Relaxed structures from a DFT study of W at the coincidence interface of Ru(0001) with N-terminated WC-type TaN(0001)

They can include metastable forms and reference structures, such as a clean host or a free molecule. Learned potentials proposed many of the starting structures, and made any amorphous part.

A periodic cell (N52Ru95Ta39W), relaxed in r2SCAN with the first 42 atoms held:
187
Lattice="10.8172 0 0 -5.4086 9.368 0 -5.4086 3.1227 22.3276" pbc="T T T"
Ta 5.382 3.135 19.034
Ta -2.513 3.827 19.01
Ta 0.411 4.533 19.034
Ta 3.305 5.283 19.022
Ta -4.585 6.02 19.01
Ta -1.65 6.718 19.01
Ta 1.244 7.453 19.029
Ta -6.669 8.159 19.029
Ta -3.723 8.896 19.034
Ta -0.824 9.621 19.022
Ta -8.732 10.321 19.029
Ta -5.82 11.028 19.022
Ta -2.916 11.767 19.061
N -2.916 5.522 20.111
N -0.888 3.342 20.158
N -5.817 4.856 20.158
N -0.02 6.228 20.165
N -4.975 7.676 20.165
N -2.042 8.367 20.158
N -9.161 12.029 20.165
N 2.049 4.13 20.273
N 2.893 6.957 20.268
N 0.831 9.142 20.268
N -7.063 9.834 20.268
N -4.194 10.517 20.273
N -1.194 11.285 20.273
Ru 2.553 5.537 21.945
Ru -0.228 10.146 21.945
Ru -5.663 10.25 21.945
Ru 3.923 3.107 22.012
Ru 1.165 3.283 22.012
Ru -6.988 7.843 22.005
Ru 1.131 7.888 22.005
Ru -8.298 10.202 22.005
Ru -3.017 10.175 22.012
Ru -4.207 3.129 22.051
Ru -1.509 3.239 22.06
Ru -5.596 5.445 22.06
Ru -2.916 5.522 22.095
Ru -0.198 5.599 22.051
Ru -4.342 7.836 22.051
Ru -1.642 7.881 22.06
Ru -2.902 5.519 1.737
Ru -0.207 0.825 1.786
Ru 2.499 0.833 1.806
Ru 5.223 0.831 1.786
Ru 7.929 0.826 1.752
Ru -1.544 3.176 1.754
Ru 1.155 3.181 1.8
Ru 3.862 3.169 1.798
Ru 6.585 3.164 1.758
Ru -0.201 5.542 1.76
Ru 2.504 5.529 1.789
Ru 5.213 5.513 1.753
Ru -4.273 7.844 1.758
Ru 3.848 7.849 1.751
Ru -1.553 7.861 1.751
Ru 1.154 7.873 1.752
Ru -0.171 2.383 3.913
Ru 2.525 2.385 3.925
Ru 5.226 2.388 3.912
Ru 7.942 2.382 3.88
Ru -1.53 4.73 3.866
Ru 1.171 4.729 3.903
Ru 3.87 4.725 3.9
Ru 6.579 4.726 3.865
Ru -2.89 7.078 3.878
Ru -0.182 7.082 3.882
Ru 2.517 7.074 3.904
Ru 5.217 7.065 3.882
Ru -4.236 9.411 3.908
Ru -1.537 9.421 3.904
Ru 1.178 9.419 3.901
Ru 3.878 9.406 3.907
Ru -1.512 3.165 6.04
Ru 6.608 3.162 6.037
Ru -2.87 5.504 6.018
Ru -0.166 5.51 6.039
Ru 5.247 5.503 6.037
Ru -4.226 7.844 6.044
Ru -1.513 7.842 6.034
Ru 1.193 7.848 6.042
Ru 3.889 7.847 6.046
Ru -0.148 10.184 6.046
Ru 2.547 10.184 6.05
Ru 1.185 3.169 6.058
Ru 3.897 3.163 6.057
Ru 2.539 5.515 6.057
Ru -5.572 10.186 6.055
Ru -2.87 10.183 6.093
Ru -1.502 4.72 8.139
Ru 6.612 4.718 8.138
Ru -2.862 7.058 8.124
Ru -0.135 2.369 8.18
Ru 2.555 2.354 8.198
Ru 5.27 2.363 8.159
Ru 7.972 2.369 8.152
Ru 1.213 4.723 8.189
Ru 3.901 4.729 8.179
Ru -0.131 7.058 8.164
Ru 2.553 7.066 8.203
Ru 5.252 7.062 8.163
Ru -4.192 9.409 8.23
Ru -1.501 9.414 8.178
Ru 1.213 9.396 8.195
Ru 3.917 9.4 8.202
Ru 3.974 3.069 10.185
Ru 6.685 3.104 10.199
Ru -1.417 3.208 10.212
Ru 1.26 3.218 10.234
Ru 5.265 5.401 10.232
Ru -2.866 5.506 10.18
Ru -0.159 5.562 10.225
Ru -4.272 7.782 10.22
Ru -1.576 7.843 10.169
Ru 2.58 5.452 10.329
Ru 3.936 7.792 10.285
Ru 1.159 7.851 10.311
Ru -5.52 10.246 10.297
Ru -0.122 10.17 10.265
Ru 2.634 10.22 10.276
W -2.787 10.124 10.623
N 4.045 1.93 11.983
N 2.011 4.109 12.034
N 2.863 6.966 11.95
N 0.786 9.142 11.986
N -7.1 9.864 12.011
N -4.21 10.544 12.045
N 6.982 2.69 12.121
N -0.918 3.349 12.133
N 4.97 4.848 12.119
N -0.053 6.218 12.104
N -4.994 7.714 12.106
N -2.138 8.479 12.054
N -2.939 5.546 12.15
Ta 3.272 5.298 13.243
Ta 1.207 7.465 13.236
Ta -6.702 8.179 13.236
Ta 2.035 10.337 13.231
Ta 2.44 2.424 13.278
Ta 5.327 3.133 13.259
Ta -2.551 3.849 13.257
Ta 0.374 4.554 13.259
Ta -4.612 6.035 13.252
Ta -1.685 6.765 13.253
Ta -3.782 8.904 13.305
Ta -0.863 9.628 13.26
Ta -5.867 11.039 13.274
N -3.786 2.65 14.737
N -0.866 3.353 14.748
N 2.042 4.091 14.737
N 4.949 4.814 14.736
N -2.937 5.537 14.745
N -0.028 6.256 14.731
N 2.876 6.975 14.705
N -5.025 7.697 14.744
N -2.092 8.425 14.742
N 0.806 9.14 14.713
N -7.105 9.849 14.717
N -1.288 11.304 14.733
N -4.191 10.576 14.754
Ta 5.378 3.131 16.141
Ta -2.523 3.845 16.136
Ta 0.39 4.565 16.144
Ta 3.299 5.29 16.137
Ta -4.603 6.012 16.136
Ta -1.682 6.733 16.134
Ta 1.225 7.453 16.133
Ta -6.684 8.17 16.136
Ta -0.851 9.618 16.14
Ta 2.056 10.334 16.134
Ta -5.848 11.049 16.147
Ta 2.471 2.408 16.157
Ta -3.764 8.895 16.154
N -3.764 2.639 17.538
N -0.847 3.348 17.537
N 4.958 4.813 17.534
N -2.929 5.528 17.519
N -0.011 6.249 17.537
N -5.013 7.69 17.54
N -2.079 8.42 17.537
N 2.058 4.079 17.562
N 2.887 6.968 17.555
N 0.823 9.138 17.554
N -7.086 9.84 17.557
N -4.165 10.57 17.567
N -1.268 11.301 17.562

A periodic cell (N52Ru95Ta39W), relaxed in r2SCAN with the first 42 atoms held:
187
Lattice="10.8172 0 0 -5.4086 9.368 0 -5.4086 3.1227 22.3276" pbc="T T T"
Ta 5.382 3.135 19.034
Ta -2.513 3.827 19.01
Ta 0.411 4.533 19.034
Ta 3.305 5.283 19.022
Ta -4.585 6.02 19.01
Ta -1.65 6.718 19.01
Ta 1.244 7.453 19.029
Ta -6.669 8.159 19.029
Ta -3.723 8.896 19.034
Ta -0.824 9.621 19.022
Ta -8.732 10.321 19.029
Ta -5.82 11.028 19.022
Ta -2.916 11.767 19.061
N -2.916 5.522 20.111
N -0.888 3.342 20.158
N -5.817 4.856 20.158
N -0.02 6.228 20.165
N -4.975 7.676 20.165
N -2.042 8.367 20.158
N -9.161 12.029 20.165
N 2.049 4.13 20.273
N 2.893 6.957 20.268
N 0.831 9.142 20.268
N -7.063 9.834 20.268
N -4.194 10.517 20.273
N -1.194 11.285 20.273
Ru 2.553 5.537 21.945
Ru -0.228 10.146 21.945
Ru -5.663 10.25 21.945
Ru 3.923 3.107 22.012
Ru 1.165 3.283 22.012
Ru -6.988 7.843 22.005
Ru 1.131 7.888 22.005
Ru -8.298 10.202 22.005
Ru -3.017 10.175 22.012
Ru -4.207 3.129 22.051
Ru -1.509 3.239 22.06
Ru -5.596 5.445 22.06
Ru -2.916 5.522 22.095
Ru -0.198 5.599 22.051
Ru -4.342 7.836 22.051
Ru -1.642 7.881 22.06
Ru -2.926 5.525 1.735
Ru -0.231 0.835 1.791
Ru 2.474 0.842 1.801
Ru 5.196 0.838 1.791
Ru 7.904 0.836 1.759
Ru -1.57 3.184 1.755
Ru 1.133 3.189 1.801
Ru 3.838 3.177 1.801
Ru 6.561 3.173 1.761
Ru -0.224 5.55 1.76
Ru 2.479 5.537 1.79
Ru 5.186 5.522 1.753
Ru -4.3 7.852 1.758
Ru -1.578 7.869 1.752
Ru 1.128 7.881 1.753
Ru 3.822 7.859 1.754
Ru -0.229 2.403 3.909
Ru 2.467 2.406 3.93
Ru 5.174 2.406 3.91
Ru 7.888 2.4 3.888
Ru -1.582 4.75 3.865
Ru 1.116 4.747 3.906
Ru 3.814 4.741 3.906
Ru 6.524 4.744 3.867
Ru -2.944 7.093 3.865
Ru -0.235 7.099 3.883
Ru 2.463 7.092 3.912
Ru 5.165 7.083 3.882
Ru -4.291 9.432 3.903
Ru -1.592 9.44 3.901
Ru 1.123 9.438 3.908
Ru 3.822 9.426 3.91
Ru -1.599 3.191 6.037
Ru 6.513 3.19 6.034
Ru -2.953 5.535 6.016
Ru -0.253 5.54 6.04
Ru 5.157 5.536 6.037
Ru -4.313 7.871 6.038
Ru -1.606 7.875 6.031
Ru 1.106 7.878 6.043
Ru 3.799 7.879 6.05
Ru -0.261 0.847 6.058
Ru 5.159 0.85 6.052
Ru 1.096 3.198 6.072
Ru 3.81 3.191 6.067
Ru 2.452 5.541 6.065
Ru -2.964 10.212 6.064
Ru 2.455 10.213 6.065
Ru -1.616 4.756 8.138
Ru 6.5 4.76 8.138
Ru -2.967 7.095 8.134
Ru -0.273 2.402 8.194
Ru 2.437 2.411 8.195
Ru 5.156 2.4 8.186
Ru 7.848 2.399 8.174
Ru 1.094 4.769 8.195
Ru 3.788 4.762 8.189
Ru -0.256 7.101 8.154
Ru 2.445 7.101 8.2
Ru 5.138 7.104 8.158
Ru -4.338 9.439 8.193
Ru -1.61 9.442 8.174
Ru 1.099 9.437 8.204
Ru 3.777 9.455 8.239
Ru 3.81 3.129 10.213
Ru 6.526 3.19 10.21
Ru -1.538 3.26 10.245
Ru 1.119 3.261 10.228
Ru -2.957 5.536 10.181
Ru 5.16 5.455 10.221
Ru -0.263 5.622 10.222
Ru -4.387 7.827 10.216
Ru -1.695 7.921 10.211
Ru -3.064 10.227 10.235
Ru 2.479 5.495 10.335
Ru 3.796 7.808 10.297
Ru 1.044 7.881 10.26
Ru -0.349 10.228 10.333
Ru -5.664 10.262 10.341
W 2.379 10.287 10.455
N 0.947 9.202 11.914
N 4.231 1.91 12.01
N 2.088 4.096 12.01
N 2.945 6.942 12.001
N -7.06 9.84 11.99
N -4.145 10.526 12.028
N 7.124 2.54 12.058
N -0.846 3.337 12.116
N 5.034 4.837 12.119
N 0.022 6.197 12.108
N -4.919 7.689 12.124
N -2.019 8.366 12.126
N -2.882 5.51 12.155
Ta 2.533 2.389 13.22
Ta 5.439 3.115 13.239
Ta 3.338 5.275 13.249
Ta 1.28 7.445 13.236
Ta -0.785 9.607 13.245
Ta -2.485 3.811 13.259
Ta 0.447 4.528 13.259
Ta -4.551 5.999 13.262
Ta -1.612 6.711 13.257
Ta -6.633 8.152 13.25
Ta -3.701 8.894 13.264
Ta 2.129 10.305 13.31
Ta -5.789 11.027 13.268
N -3.729 2.629 14.74
N -0.81 3.337 14.739
N 2.099 4.065 14.725
N 5.001 4.8 14.74
N 0.027 6.234 14.736
N 2.925 6.956 14.71
N -4.976 7.684 14.743
N -2.043 8.409 14.743
N 0.856 9.118 14.717
N -7.042 9.829 14.733
N -4.127 10.561 14.73
N -1.226 11.286 14.712
N -2.893 5.511 14.752
Ta 2.512 2.394 16.14
Ta 5.417 3.118 16.137
Ta -2.483 3.832 16.138
Ta 0.432 4.549 16.141
Ta 3.337 5.274 16.136
Ta -4.566 6 16.137
Ta -1.645 6.719 16.136
Ta 1.262 7.437 16.135
Ta -6.643 8.157 16.142
Ta -3.723 8.883 16.143
Ta -0.815 9.605 16.137
Ta -5.804 11.037 16.144
Ta 2.096 10.319 16.154
N -3.741 2.634 17.539
N -0.821 3.339 17.537
N 4.982 4.803 17.534
N -2.904 5.518 17.52
N 0.013 6.239 17.538
N -4.987 7.685 17.539
N -2.057 8.413 17.535
N 2.082 4.067 17.559
N 2.908 6.959 17.556
N 0.843 9.127 17.558
N -7.059 9.832 17.56
N -4.14 10.563 17.561
N -1.245 11.294 17.558

A periodic cell (N52Ru95Ta39W), relaxed in r2SCAN with the first 42 atoms held:
187
Lattice="10.8172 0 0 -5.4086 9.368 0 -5.4086 3.1227 22.3276" pbc="T T T"
Ta 5.382 3.135 19.034
Ta -2.513 3.827 19.01
Ta 0.411 4.533 19.034
Ta 3.305 5.283 19.022
Ta -4.585 6.02 19.01
Ta -1.65 6.718 19.01
Ta 1.244 7.453 19.029
Ta -6.669 8.159 19.029
Ta -3.723 8.896 19.034
Ta -0.824 9.621 19.022
Ta -8.732 10.321 19.029
Ta -5.82 11.028 19.022
Ta -2.916 11.767 19.061
N -2.916 5.522 20.111
N -0.888 3.342 20.158
N -5.817 4.856 20.158
N -0.02 6.228 20.165
N -4.975 7.676 20.165
N -2.042 8.367 20.158
N -9.161 12.029 20.165
N 2.049 4.13 20.273
N 2.893 6.957 20.268
N 0.831 9.142 20.268
N -7.063 9.834 20.268
N -4.194 10.517 20.273
N -1.194 11.285 20.273
Ru 2.553 5.537 21.945
Ru -0.228 10.146 21.945
Ru -5.663 10.25 21.945
Ru 3.923 3.107 22.012
Ru 1.165 3.283 22.012
Ru -6.988 7.843 22.005
Ru 1.131 7.888 22.005
Ru -8.298 10.202 22.005
Ru -3.017 10.175 22.012
Ru -4.207 3.129 22.051
Ru -1.509 3.239 22.06
Ru -5.596 5.445 22.06
Ru -2.916 5.522 22.095
Ru -0.198 5.599 22.051
Ru -4.342 7.836 22.051
Ru -1.642 7.881 22.06
Ru -2.915 5.52 1.735
Ru -0.218 0.828 1.792
Ru 2.488 0.835 1.8
Ru 5.21 0.832 1.789
Ru 7.917 0.831 1.753
Ru -1.56 3.179 1.753
Ru 1.146 3.183 1.8
Ru 3.85 3.172 1.8
Ru 6.575 3.167 1.759
Ru -0.213 5.544 1.759
Ru 2.493 5.531 1.788
Ru 5.199 5.516 1.754
Ru -4.287 7.846 1.758
Ru -1.565 7.863 1.752
Ru 1.139 7.875 1.752
Ru 3.836 7.851 1.751
Ru -0.201 2.392 3.904
Ru 2.497 2.392 3.927
Ru 5.201 2.394 3.903
Ru 7.917 2.388 3.887
Ru -1.556 4.738 3.865
Ru 1.144 4.736 3.903
Ru 3.841 4.729 3.903
Ru 6.553 4.731 3.867
Ru -2.916 7.08 3.864
Ru -0.208 7.088 3.883
Ru 2.488 7.079 3.901
Ru 5.193 7.072 3.888
Ru -4.266 9.418 3.903
Ru -1.561 9.427 3.902
Ru 1.148 9.425 3.904
Ru 3.854 9.411 3.906
Ru -1.563 3.172 6.033
Ru 6.564 3.169 6.042
Ru -2.912 5.512 6.019
Ru -0.21 5.519 6.039
Ru 5.204 5.511 6.039
Ru -4.268 7.843 6.035
Ru 3.845 7.85 6.043
Ru -1.559 7.853 6.037
Ru 1.147 7.858 6.043
Ru 2.497 10.197 6.042
Ru 1.15 3.176 6.056
Ru 3.858 3.17 6.067
Ru 2.495 5.521 6.058
Ru -5.624 10.193 6.069
Ru -2.911 10.197 6.054
Ru -0.199 10.195 6.057
Ru -1.56 4.731 8.138
Ru 6.559 4.727 8.143
Ru -2.911 7.067 8.138
Ru -0.205 2.371 8.198
Ru 2.497 2.383 8.187
Ru 5.213 2.376 8.189
Ru 7.916 2.376 8.165
Ru 1.152 4.739 8.19
Ru 3.842 4.735 8.185
Ru -0.197 7.075 8.165
Ru 2.492 7.075 8.197
Ru 5.194 7.072 8.154
Ru -4.279 9.406 8.171
Ru -1.547 9.413 8.184
Ru 1.147 9.412 8.197
Ru 3.85 9.399 8.19
Ru 3.886 3.088 10.221
Ru 6.634 3.127 10.223
Ru -1.49 3.228 10.227
Ru 1.209 3.222 10.225
Ru 5.213 5.418 10.223
Ru -2.912 5.515 10.19
Ru -0.21 5.584 10.225
Ru -4.346 7.801 10.212
Ru -1.648 7.883 10.223
Ru -2.968 10.188 10.198
Ru 2.53 5.471 10.331
Ru 3.865 7.774 10.281
Ru 1.094 7.872 10.291
Ru -0.255 10.195 10.331
Ru 2.551 10.221 10.281
W -5.596 10.26 10.42
N 4.174 1.934 12.019
N 2.051 4.105 12.022
N 2.912 6.958 11.983
N 0.826 9.146 11.972
N -7.028 9.89 11.992
N -4.242 10.57 12.014
N 7.025 2.678 12.12
N -0.888 3.352 12.143
N 5.007 4.853 12.125
N -0.01 6.207 12.108
N -4.948 7.706 12.117
N -2.06 8.377 12.118
N -2.917 5.529 12.162
Ta 2.487 2.405 13.234
Ta 3.308 5.289 13.248
Ta 1.253 7.462 13.234
Ta -6.668 8.169 13.245
Ta -0.829 9.624 13.245
Ta 2.087 10.323 13.242
Ta 5.376 3.131 13.262
Ta -2.519 3.833 13.265
Ta 0.414 4.549 13.263
Ta -4.586 6.03 13.264
Ta -1.651 6.726 13.261
Ta -3.734 8.911 13.266
Ta -5.834 11.055 13.307
N -3.756 2.636 14.741
N 2.072 4.077 14.728
N 4.971 4.814 14.746
N 0.003 6.248 14.738
N 2.902 6.971 14.711
N -4.999 7.698 14.74
N -2.073 8.418 14.742
N 0.833 9.136 14.708
N -7.083 9.84 14.726
N -4.154 10.573 14.738
N -1.26 11.298 14.728
N -0.839 3.353 14.758
N -2.918 5.528 14.756
Ta 2.492 2.403 16.146
Ta 5.396 3.126 16.143
Ta -2.504 3.84 16.142
Ta 0.412 4.56 16.145
Ta 3.317 5.285 16.138
Ta -4.586 6.01 16.139
Ta -1.664 6.729 16.138
Ta 1.244 7.449 16.134
Ta -6.664 8.167 16.139
Ta -3.744 8.893 16.144
Ta -0.834 9.614 16.137
Ta 2.074 10.328 16.138
Ta -5.827 11.045 16.154
N -3.753 2.637 17.539
N -0.834 3.346 17.54
N 4.97 4.81 17.535
N -2.917 5.525 17.521
N 0.002 6.246 17.538
N -5 7.691 17.539
N -2.069 8.418 17.535
N 2.07 4.074 17.561
N 2.897 6.966 17.555
N 0.833 9.134 17.555
N -7.075 9.837 17.559
N -4.151 10.567 17.564
N -1.258 11.298 17.56

A periodic cell (N52Ru95Ta39W), relaxed in r2SCAN with the first 42 atoms held:
187
Lattice="10.8172 0 0 -5.4086 9.368 0 -5.4086 3.1227 22.3276" pbc="T T T"
Ta 5.382 3.135 19.034
Ta -2.513 3.827 19.01
Ta 0.411 4.533 19.034
Ta 3.305 5.283 19.022
Ta -4.585 6.02 19.01
Ta -1.65 6.718 19.01
Ta 1.244 7.453 19.029
Ta -6.669 8.159 19.029
Ta -3.723 8.896 19.034
Ta -0.824 9.621 19.022
Ta -8.732 10.321 19.029
Ta -5.82 11.028 19.022
Ta -2.916 11.767 19.061
N -2.916 5.522 20.111
N -0.888 3.342 20.158
N -5.817 4.856 20.158
N -0.02 6.228 20.165
N -4.975 7.676 20.165
N -2.042 8.367 20.158
N -9.161 12.029 20.165
N 2.049 4.13 20.273
N 2.893 6.957 20.268
N 0.831 9.142 20.268
N -7.063 9.834 20.268
N -4.194 10.517 20.273
N -1.194 11.285 20.273
Ru 2.553 5.537 21.945
Ru -0.228 10.146 21.945
Ru -5.663 10.25 21.945
Ru 3.923 3.107 22.012
Ru 1.165 3.283 22.012
Ru -6.988 7.843 22.005
Ru 1.131 7.888 22.005
Ru -8.298 10.202 22.005
Ru -3.017 10.175 22.012
Ru -4.207 3.129 22.051
Ru -1.509 3.239 22.06
Ru -5.596 5.445 22.06
Ru -2.916 5.522 22.095
Ru -0.198 5.599 22.051
Ru -4.342 7.836 22.051
Ru -1.642 7.881 22.06
Ru -2.916 5.522 1.735
Ru -0.219 0.831 1.791
Ru 2.486 0.839 1.803
Ru 5.208 0.834 1.791
Ru 7.915 0.833 1.753
Ru -1.561 3.182 1.753
Ru 1.146 3.186 1.803
Ru 3.849 3.173 1.803
Ru 6.574 3.171 1.758
Ru -0.215 5.547 1.759
Ru 2.491 5.533 1.791
Ru 5.199 5.519 1.752
Ru -4.288 7.848 1.758
Ru -1.566 7.865 1.752
Ru 1.139 7.877 1.753
Ru 3.835 7.855 1.753
Ru -0.205 2.393 3.899
Ru 2.493 2.399 3.941
Ru 5.201 2.395 3.9
Ru 7.912 2.394 3.886
Ru -1.559 4.742 3.866
Ru 1.143 4.744 3.9
Ru 3.837 4.738 3.899
Ru 6.55 4.736 3.867
Ru -2.919 7.085 3.867
Ru -0.211 7.093 3.886
Ru 2.487 7.086 3.907
Ru 5.189 7.077 3.886
Ru -4.271 9.424 3.9
Ru -1.561 9.434 3.899
Ru 1.147 9.43 3.906
Ru 3.848 9.417 3.907
Ru -1.563 3.182 6.041
Ru 6.557 3.179 6.042
Ru -2.915 5.523 6.021
Ru -0.213 5.528 6.042
Ru 5.199 5.523 6.041
Ru -4.271 7.859 6.042
Ru -1.563 7.863 6.041
Ru 1.144 7.868 6.05
Ru 3.842 7.865 6.05
Ru 2.495 10.202 6.049
Ru 1.131 3.191 6.065
Ru 3.86 3.185 6.064
Ru 2.491 5.529 6.06
Ru -5.625 10.202 6.059
Ru -2.918 10.191 6.065
Ru -0.204 10.204 6.06
Ru -1.562 4.743 8.141
Ru 6.553 4.74 8.141
Ru -2.916 7.082 8.141
Ru -0.226 2.38 8.191
W 2.494 2.399 8.213
Ru 5.221 2.378 8.197
Ru 7.902 2.392 8.165
Ru 1.149 4.772 8.198
Ru 3.839 4.765 8.191
Ru -0.205 7.085 8.166
Ru 2.492 7.082 8.202
Ru 5.194 7.087 8.167
Ru -4.296 9.416 8.199
Ru -1.538 9.419 8.191
Ru 1.142 9.427 8.203
Ru 3.848 9.424 8.201
Ru 3.884 3.123 10.242
Ru 6.629 3.146 10.228
Ru -1.494 3.245 10.23
Ru 1.175 3.241 10.246
Ru 5.221 5.43 10.231
Ru -2.914 5.522 10.186
Ru -0.22 5.605 10.23
Ru -4.333 7.813 10.231
Ru -1.652 7.891 10.231
Ru -2.981 10.203 10.247
Ru 3.854 7.803 10.287
Ru 1.083 7.889 10.287
Ru 2.546 10.244 10.286
Ru 2.529 5.475 10.357
Ru -0.269 10.2 10.355
Ru -5.597 10.258 10.354
N 4.195 1.92 12.023
N 2.057 4.112 12.023
N 2.906 6.947 11.981
N 0.817 9.135 11.981
N -7.061 9.85 11.982
N -4.181 10.534 12.022
N 7.03 2.67 12.119
N -0.886 3.36 12.129
N 5.015 4.845 12.13
N -0.009 6.195 12.12
N -4.95 7.701 12.12
N -2.056 8.359 12.129
N -2.915 5.522 12.164
Ta 2.493 2.399 13.221
Ta 1.251 7.45 13.238
Ta -6.669 8.165 13.238
Ta 2.08 10.317 13.238
Ta 5.382 3.126 13.27
Ta -2.516 3.826 13.266
Ta 0.418 4.538 13.27
Ta 3.313 5.283 13.254
Ta -4.584 6.023 13.265
Ta -1.648 6.714 13.266
Ta -3.731 8.902 13.269
Ta -0.828 9.614 13.254
Ta -5.824 11.035 13.254
N -3.754 2.633 14.742
N -0.836 3.341 14.748
N 2.074 4.072 14.73
N 4.973 4.81 14.748
N 0.005 6.24 14.742
N 2.902 6.965 14.712
N -4.999 7.693 14.742
N -2.068 8.414 14.748
N 0.834 9.129 14.712
N -7.076 9.838 14.712
N -4.156 10.568 14.729
N -1.258 11.292 14.73
N -2.916 5.522 14.759
Ta 2.492 2.399 16.143
Ta 5.398 3.122 16.145
Ta -2.502 3.835 16.14
Ta 0.414 4.554 16.145
Ta 3.319 5.282 16.14
Ta -4.585 6.006 16.14
Ta -1.662 6.724 16.14
Ta 1.246 7.444 16.136
Ta -6.662 8.164 16.136
Ta -3.743 8.889 16.144
Ta -0.833 9.61 16.14
Ta 2.077 10.324 16.136
Ta -5.826 11.041 16.14
N -3.752 2.634 17.539
N -0.833 3.341 17.537
N 4.971 4.808 17.537
N -2.916 5.522 17.521
N 0.003 6.242 17.539
N -5 7.689 17.539
N -2.069 8.416 17.537
N 2.071 4.07 17.561
N 2.899 6.964 17.556
N 0.835 9.133 17.556
N -7.073 9.836 17.556
N -4.153 10.566 17.561
N -1.258 11.296 17.56
